Relaxed structures: amorphous La46Si35Ti19 oxide

A learned potential made each cell by melting and quenching, and DFT then relaxed it at 0 K.

A cell of the glass, with its volume free (La16O62Si12Ti7), relaxed in r2SCAN+rVV10:
97
Lattice="11.1482 0 0 0 11.1482 0 0 0 11.1482" pbc="T T T"
Si 7.369 4.858 0.309
O 0.674 9.462 0.346
O 7.97 10.43 0.533
O 6.652 3.458 0.716
O 0.949 5.958 0.696
O 1.578 3.17 0.752
O 6.48 6.136 0.776
Si 6.406 10.906 0.758
O 8.932 4.766 0.891
La 4.553 2.5 0.985
Ti 10.516 10.906 1.048
O 1.094 0.638 1.212
O 5.75 9.476 1.169
O 3.542 4.824 1.371
O 3.445 7.695 1.644
La 7.927 8.18 1.565
O 3.316 10.472 1.64
Ti 1.682 4.515 1.751
O 6.176 0.861 1.932
O 9.94 6.814 1.972
La 0.834 8.047 2.139
O 10.012 9.475 2.137
Si 2.127 0.155 2.391
La 8.034 2.203 2.37
Ti 4.461 8.978 2.45
O 9.91 0.847 2.523
Ti 9.527 5.224 2.685
O 11.146 4.466 2.821
O 2.906 1.492 2.937
O 5.797 7.781 3.082
O 7.911 4.43 3.174
O 4.797 3.243 3.422
La 4.424 5.822 3.369
O 1.391 10.34 3.477
O 2.353 3.967 3.684
Si 3.373 2.701 3.937
O 8.343 8.278 3.88
O 2.338 6.838 4.126
O 4.173 9.416 4.215
La 10.173 10.449 4.321
O 9.511 5.935 4.527
O 10.893 8.08 4.637
O 7.505 2.218 4.684
Si 9.375 7.521 4.863
O 7.687 10.659 4.905
La 0.729 5.315 5.118
La 6.284 8.614 5.263
La 7.623 4.561 5.444
O 5.624 6.086 5.442
O 3.291 2.091 5.461
Si 7.784 0.942 5.595
O 9.98 3.607 5.595
La 2.29 8.757 5.588
O 9.408 1.032 6.057
O 0.767 1.991 6.16
O 8.602 7.65 6.28
O 0.465 10.115 6.375
Si 10.344 2.344 6.48
Si 2.203 2.641 6.544
O 2.314 4.247 6.502
O 6.885 1 6.948
O 1.364 6.838 6.856
O 5.966 3.648 6.993
O 4.405 8.352 7.027
La 4.315 5.448 7.316
O 8.772 5.057 7.573
Si 6.27 2.292 7.786
O 2.442 2.295 8.112
O 10.117 2.51 8.081
Ti 0.159 9.919 8.129
O 4.911 1.621 8.332
O 6.643 9.172 8.308
Si 1.374 7.03 8.473
Si 5.216 8.381 8.463
La 8.316 7.3 8.566
O 1.502 8.683 8.624
O 9.573 9.559 8.553
O 5.694 6.8 8.74
O 7.491 2.469 8.862
Ti 8.84 3.895 8.865
O 0.929 0.104 9.031
Si 3.726 2.368 9.139
O 2.701 6.311 9.055
O 11.139 6.609 9.221
La 8.005 0.016 9.318
O 4.184 3.842 9.604
O 4.305 8.723 9.756
O 7.64 4.975 9.856
O 10.29 4.258 10.012
La 0.52 2.163 10.082
O 3.174 1.484 10.378
La 2.612 10.206 10.439
O 5.925 0.409 10.528
O 9.125 7.205 10.743
O 9.9 0.802 10.77
La 4.225 6.394 10.837
Ti 10.432 5.949 10.891

A cell of the glass, with its volume free (La16O64Si13Ti7), relaxed in r2SCAN+rVV10:
100
Lattice="11.1422 0 0 0 11.1422 0 0 0 11.1422" pbc="T T T"
O 6.78 0.958 0.008
La 2.035 7.506 0.022
O 3.11 1.452 0.081
O 10.871 6.449 0.264
Ti 9.877 7.894 0.416
La 0.357 4.18 0.468
O 8.909 9.585 0.756
O 6.15 7.972 0.971
Si 4.144 4.778 1.077
O 3.856 6.375 1.07
Si 4.919 9.131 1.174
O 0.485 8.908 1.401
La 11.073 0.125 1.484
Si 6.174 0.794 1.505
O 2.854 3.929 1.524
O 9.023 3.956 1.615
O 0.983 2.151 1.707
O 5.829 10.357 1.735
Ti 2.798 1.71 1.867
O 4.96 1.791 1.881
O 2.39 0.017 2.296
O 5.218 4.81 2.36
O 9.786 7.605 2.381
O 1.279 6.751 2.543
O 4.141 8.551 2.462
O 7.298 1.195 2.649
Ti 4.841 6.743 2.839
Si 0.221 7.957 2.772
La 7.815 8.82 2.875
Si 9.239 4.102 3.205
O 9.677 10.923 3.297
O 10.689 4.681 3.583
O 3.235 2.436 3.757
La 1.944 4.917 3.78
O 6.232 7.241 3.798
La 5.767 2.974 3.853
O 8.012 5.016 3.892
O 9.081 2.674 3.999
Ti 8.559 0.859 4.133
O 3.694 6.506 4.162
O 0.43 8.766 4.155
La 2.919 9.697 4.199
O 0.833 2.713 4.648
O 7.603 10.298 4.704
O 4.831 11.013 4.737
O 1.734 0.374 4.921
Si 2.229 1.916 4.921
O 8.789 7.448 4.86
Si 8.338 5.938 5.232
O 4.974 4.109 5.566
Ti 10.884 3.761 5.749
O 7.14 1.577 5.815
O 9.569 0.775 5.882
La 9.58 9.302 5.891
O 1.041 4.91 5.959
Ti 6.014 10.562 5.981
O 9.473 5.042 6.051
La 5.004 6.537 6.162
O 2.769 2.202 6.423
O 7.236 5.965 6.425
O 5.48 8.937 6.59
O 2.592 6.884 6.736
O 2.713 9.591 6.7
Si 8.283 1.04 6.903
La 1.202 0.338 7.208
La 5.017 2.664 7.363
O 10.986 2.96 7.406
Si 2.122 8.25 7.4
O 0.484 8.687 7.413
O 7.907 10.652 7.353
O 5.328 0.371 7.48
O 9.181 8.022 7.899
O 8.437 1.969 8.234
La 1.965 4.815 8.198
O 4.469 5.177 8.233
La 8.796 5.509 8.325
Si 10.665 7.909 8.542
O 10.492 0.347 8.574
O 11.088 6.361 8.563
La 4.462 9.832 8.778
O 2.649 0.365 8.953
O 3.417 2.908 9.007
O 2.579 8.235 8.953
Ti 10.322 2.11 9.121
O 6.796 4.285 9.113
Si 5.456 5.128 9.5
Si 2.574 1.776 9.767
O 1.009 2.36 9.78
O 9.718 3.861 9.824
O 5.849 6.685 9.783
O 6.63 9.147 9.817
La 8.521 10.594 9.789
O 10.691 8.725 9.953
O 1.954 5.316 10.38
Si 6.783 7.749 10.581
O 8.274 7.115 10.704
O 9.644 1.421 10.814
O 5.006 4.376 10.891
La 7.828 3.055 11.01
O 3.976 9.291 11.07

A cell of the glass, with its volume free (La18O65Si13Ti6), relaxed in r2SCAN+rVV10:
102
Lattice="11.2964 0 0 0 11.2964 0 0 0 11.2964" pbc="T T T"
O 6.494 4.586 0
O 6.331 0.27 0.112
O 3.736 5.004 0.104
O 1.088 5.07 0.322
O 3.055 8.178 0.283
La 1.414 0.558 0.423
O 4.966 2.506 0.366
O 9.134 7.033 0.49
O 6.3 8.496 0.609
O 9.838 4.105 0.696
Si 1.482 8.085 0.668
O 2.194 2.784 0.752
O 0.729 9.56 0.818
Si 5.99 3.517 1.147
La 8.355 0.527 1.324
O 7.45 2.835 1.456
La 4.62 6.616 1.629
Ti 8.079 7.66 1.736
O 8.839 9.442 1.653
La 4.619 10.377 1.744
O 0.999 7.39 2.064
O 2.698 0.244 2.266
La 11.196 5.19 2.316
O 10.876 0.456 2.442
O 5.267 4.137 2.445
O 6.847 6.54 2.523
O 5.317 1.097 2.913
La 3.33 2.351 2.88
O 4.039 8.491 2.857
La 10.787 9.288 3.048
O 2.203 4.663 3.09
O 9.479 7.212 3.211
O 10.853 3.032 3.433
O 7.472 0.044 3.715
Si 11.025 1.432 3.707
O 9.164 4.927 4.236
Ti 6.366 1.374 4.415
O 4.088 6.046 4.437
O 1.207 1.274 4.464
La 6.391 4.953 4.529
Si 2.68 5.241 4.5
O 7.512 2.835 4.712
Si 9.126 6.503 4.661
O 9.844 1.224 4.784
O 9.122 9.451 4.845
O 0.891 9.862 4.836
O 4.787 2.592 4.897
Ti 9.444 3.1 4.927
La 3.189 8.516 4.883
O 6.007 9.042 5.026
O 1.538 6.29 5.062
Ti 7.383 10.104 5.217
Si 1.586 11.232 5.335
O 7.723 6.793 5.355
O 3.171 11.003 5.357
O 2.697 3.997 5.585
O 10.404 6.851 5.686
O 6.343 0.416 6.044
Si 4.06 3.224 6.194
O 10.257 3.416 6.382
Si 0.591 6.541 6.4
O 0.993 0.259 6.849
O 5.066 4.308 6.792
La 10.024 9.082 6.898
O 1.055 7.932 7.046
O 3.969 8.827 6.995
O 7.72 9.662 7.104
O 3.395 2.157 7.197
La 6.042 7.774 7.217
La 4.281 11.19 7.432
O 0.643 5.384 7.498
La 1.063 3.011 7.572
O 7.124 5.738 7.833
O 9.522 0.713 8.202
Si 1.045 11.023 8.419
O 4.375 6.591 8.639
O 9.418 7.253 8.645
La 7.382 0.231 8.655
O 2.504 10.455 8.747
O 11.262 9.887 8.753
Si 8.08 6.343 8.964
La 2.775 8.075 8.988
O 5.38 1.479 9.214
La 4.944 4.565 9.201
O 0.814 1.087 9.263
O 10.763 3.234 9.292
O 5.545 9.468 9.279
O 2.338 3.949 9.525
Ti 10.128 1.562 9.635
O 7.03 7.374 9.704
O 8.608 5.071 9.822
La 10.98 5.473 9.817
O 7.952 9.8 10.169
O 8.393 2.123 10.305
Si 6.627 8.842 10.332
O 0.759 7.553 10.56
La 10.083 9.065 10.682
Si 5.079 1.115 10.775
O 3.752 0.253 11.033
O 10.217 0.332 11.067
Ti 8.339 3.775 11.175
Si 2.361 4.155 11.16

A cell of the glass, with its volume free (La16O62Si12Ti7), relaxed in r2SCAN+rVV10:
97
Lattice="11.0799 0 0 0 11.0799 0 0 0 11.0799" pbc="T T T"
O 5.443 0.797 0.017
Si 9.4 7.541 0.038
O 4.849 3.701 0.14
O 7.466 3.685 0.102
Ti 6.6 10.632 0.21
O 0.136 4.324 0.255
Ti 9.26 4.453 0.26
O 1.01 1.842 0.437
La 0.469 10.464 0.379
La 1.771 6.164 0.585
O 8.133 8.328 0.592
O 8.239 0.732 0.696
La 5.967 7.301 0.71
O 2.647 10.501 0.823
Si 6.159 3.823 1.085
O 10.636 7.285 1.072
Si 0.7 3.128 1.327
O 3.685 7.093 1.612
O 6.152 5.219 1.875
O 1.84 3.973 2.042
O 9.061 4.957 2.064
O 6.213 2.631 2.196
O 10.414 2.775 2.183
O 6.252 10.232 2.251
O 10.409 10.674 2.399
La 3.706 10.862 2.768
O 3.72 2.125 3.039
La 8.153 0.741 3.108
Si 9.605 3.847 3.145
O 1.637 6.529 3.099
O 6.207 7.752 3.087
Si 3.162 7.2 3.166
Si 5.221 2.456 3.502
La 10.293 6.888 3.473
Si 6.479 9.246 3.613
O 2.925 8.728 3.661
O 8.452 3.024 3.879
Ti 11.068 10.701 4.049
O 1.735 0.281 4.064
O 10.5 4.642 4.202
O 7.917 9.643 4.216
O 5.921 1.245 4.316
La 2.541 4.16 4.29
O 3.926 6.29 4.277
La 6.425 5.726 4.415
O 5.094 3.714 4.529
O 10.891 8.949 4.613
O 8.403 6.853 4.746
O 9.851 0.672 4.843
O 5.32 9.623 4.763
O 0.822 2.652 4.933
Ti 1.692 1.374 5.768
La 1.857 8.416 5.791
La 9.66 2.796 6.013
O 3.176 2.299 6.059
O 10.975 6.795 6.117
La 9.03 8.423 6.274
O 1.249 10.623 6.368
O 7.409 3.667 6.491
La 5.505 2.107 6.573
O 2.005 5.419 6.611
Ti 5.224 9.676 6.641
O 6.841 0.05 6.782
O 5.884 6.232 6.805
Si 0.462 5.679 7.14
O 3.904 8.383 7.092
O 0.385 1.615 7.319
O 4.371 11.043 7.392
O 10.709 4.347 7.496
O 6.665 8.707 7.473
O 9.357 10.575 7.504
O 0.397 8.871 7.827
Si 7.935 0.176 7.94
La 3.858 6.074 7.924
O 8.229 6.692 7.886
Si 6.68 7.151 7.926
Ti 0.219 10.866 7.905
O 8.179 1.797 8.235
La 7.608 4.424 8.508
O 5.12 3.837 8.553
O 0.67 6.404 8.652
Si 0.478 7.953 9.146
O 1.448 11.032 9.208
La 0.908 2.732 9.3
O 5.934 6.693 9.309
O 3.286 2.16 9.533
O 7.565 10.894 9.506
O 10.258 0.625 9.74
Si 4.08 3.536 9.804
O 2.928 4.74 9.791
La 3.731 10.811 9.81
O 10.116 8.318 9.861
O 9.493 3.171 9.964
Ti 8.744 1.407 10.154
O 1.651 8.196 10.221
O 8.922 6.028 10.552
O 5.48 9.333 10.685

A cell of the glass, with its volume free (La16O64Si13Ti7), relaxed in r2SCAN+rVV10:
100
Lattice="11.1534 0 0 0 11.1534 0 0 0 11.1534" pbc="T T T"
O 1.153 4.834 0.053
O 5.532 10.96 0.129
Ti 4.335 1.136 0.335
La 7.421 6.403 0.405
La 2.24 6.872 0.429
O 2.421 2.421 0.503
Ti 6.781 3.158 0.459
O 4.981 7.496 0.478
O 1.163 10.876 0.751
Si 1.84 3.816 1.117
O 6.135 4.642 1.244
O 9.43 10.582 1.179
O 0.069 8.117 1.329
O 7.509 8.604 1.371
O 5.254 2.226 1.463
O 7.941 2.103 1.562
O 2.788 8.834 1.685
O 3.602 0.089 1.771
O 2.953 4.799 1.774
Si 2.23 10.342 1.854
La 5.167 9.32 2.01
O 0.59 3.372 2.079
Si 8.437 9.709 2.091
La 10.985 1.158 2.39
O 9.584 6.343 2.526
O 7.213 10.773 2.568
Si 10.578 7.698 2.731
Si 7.483 1.262 2.851
La 4.805 3.949 3.04
O 9.43 8.902 3.215
O 1.643 10.716 3.346
O 7.143 5.998 3.368
O 8.915 1.005 3.681
O 6.431 1.987 3.81
Si 8.711 5.779 3.813
O 0.546 7.221 3.808
O 4.65 6.279 4.038
O 9.035 4.245 4.162
La 0.319 4.292 4.179
O 2.631 3.891 4.281
O 3.889 9.296 4.348
O 0.181 2.063 4.544
Si 6.146 6.554 4.584
O 6.491 8.16 4.674
O 3.568 1.461 4.756
Ti 2.929 10.851 4.875
La 2.638 7.243 5.057
O 9.093 6.598 5.154
Si 8.693 0.54 5.254
O 7.369 10.759 5.318
Si 3.183 2.93 5.446
O 4.659 3.49 5.839
O 9.925 10.782 5.769
O 6.536 5.704 5.914
La 5.865 1.424 6.044
La 8.727 8.712 5.994
Ti 5.408 9.051 6.047
O 8.461 1.86 6.139
O 1.801 10.789 6.203
O 4.419 10.613 6.415
O 11.091 4.121 6.602
La 8.541 4.229 6.641
O 4.464 7.663 6.61
O 2.237 2.676 6.724
O 2.666 5.327 6.727
La 0.123 1.385 6.771
O 1.649 8.038 7.06
O 6.776 9.078 7.24
Ti 1.435 4.339 7.585
La 4.947 5.36 7.633
O 6.552 3.323 7.886
O 10.396 7.972 8.193
O 8.829 5.821 8.307
Si 0.859 7.471 8.325
La 2.87 10.064 8.325
O 5.767 0.853 8.352
O 9.648 2.599 8.477
O 0.772 5.865 8.586
O 0.84 0.187 8.982
Si 6.243 2.229 9.044
O 1.262 3.022 9.034
Si 9.256 7.139 9.111
O 9.188 10.923 9.196
O 4.691 8.882 9.391
La 6.808 10.107 9.446
O 6.098 6.503 9.467
O 3.529 6.463 9.617
O 1.387 8.31 9.643
O 8.248 8.28 9.614
Ti 9.305 1.438 9.774
O 3.185 0.731 9.932
O 7.479 1.747 10.041
Si 4.824 7.368 9.991
Ti 1.481 1.518 10.101
La 10.369 4.393 10.092
O 5.286 2.826 10.206
O 9.902 6.662 10.525
La 10.692 9.566 10.588
O 10.74 1.802 10.921
O 8.171 4.197 10.935

A cell of the glass, with its volume free (La16O62Si12Ti7), relaxed in r2SCAN+rVV10:
97
Lattice="11.0731 0 0 0 11.0731 0 0 0 11.0731" pbc="T T T"
Si 7.74 2.342 0.286
La 4.215 7.092 0.443
O 1.663 2.284 0.475
O 8.78 9.349 0.487
O 10.841 4.063 0.747
O 6.676 7.651 0.848
O 9.246 1.717 1.023
O 8.174 3.987 1.027
La 1.991 10.27 0.994
O 0.081 8.734 1.208
O 4.325 4.833 1.272
Si 1.017 3.283 1.545
La 6.915 10.378 1.539
La 0.415 6.47 1.62
O 6.774 1.866 1.753
O 4.722 9.468 1.776
O 2.541 7.889 2.019
O 8.937 6.709 2.205
O 1.878 4.465 2.275
Si 7.419 7.35 2.268
O 4.121 2.43 2.421
O 0.076 0.034 2.581
Ti 9.877 1.365 2.633
O 0.515 2.555 2.915
Ti 4.064 4.352 2.975
O 6.519 6.326 3.127
O 7.531 8.747 3.118
O 2.797 10.783 3.101
Ti 5.707 2.04 3.22
Si 4.225 10.042 3.189
O 8.619 0.211 3.404
La 8.222 4.668 3.452
La 9.871 9.221 3.461
O 5.755 3.859 3.635
Si 2.856 7.593 3.569
O 5.323 0.058 3.699
O 3.644 6.19 3.79
O 10.904 5.327 3.89
O 9.306 2.574 3.982
O 1.361 7.686 4.221
O 3.902 8.739 4.186
Ti 1.18 4.096 4.261
O 2.954 3.594 4.462
La 1.346 0.687 4.646
O 6.755 1.788 4.906
Ti 8.42 1.261 5.18
O 9.681 7.54 5.281
O 10.865 10.316 5.252
La 5.659 7.076 5.35
Ti 0.455 6.702 5.548
O 0.59 2.835 5.596
O 7.722 5.683 5.59
O 1.511 5.244 5.827
O 8.284 10.88 6.144
La 5.508 0.043 6.348
Si 8.862 6.539 6.308
O 5.788 8.947 6.348
O 2.934 0.845 6.355
O 10.077 5.476 6.679
O 9.01 2.581 6.76
Ti 10.473 3.626 6.766
O 5.068 2.538 6.863
La 3.166 3.595 6.958
O 0.646 7.689 7.006
O 5.251 5.47 7.052
La 10.074 9.549 7.307
O 8.47 7.387 7.592
Si 2.482 0.572 7.896
O 0.931 0.078 7.998
La 6.693 3.322 8.03
O 6.646 0.93 8.253
O 0.281 3.706 8.303
O 3 6.106 8.275
O 3.738 10.665 8.386
Si 4.563 5.768 8.504
O 2.516 1.951 8.78
O 8.302 9.955 8.902
La 0.767 6.3 8.972
O 4.512 4.219 9.101
Si 7.17 10.988 9.354
O 5.476 6.711 9.463
La 0.145 1.745 9.725
O 10.406 8.317 9.705
La 7.831 7.674 9.821
O 5.897 9.986 9.883
Si 4.252 10.266 9.902
O 9.033 3.042 10.019
O 6.472 2.935 10.445
O 9.502 5.754 10.359
O 3.364 9.02 10.4
O 7.593 0.726 10.696
O 11.066 10.718 10.676
O 3.948 0.417 10.914
La 4.174 2.794 10.931
O 1.765 6.294 10.944
Si 9.366 4.309 11.018
Si 10.296 9.316 10.99
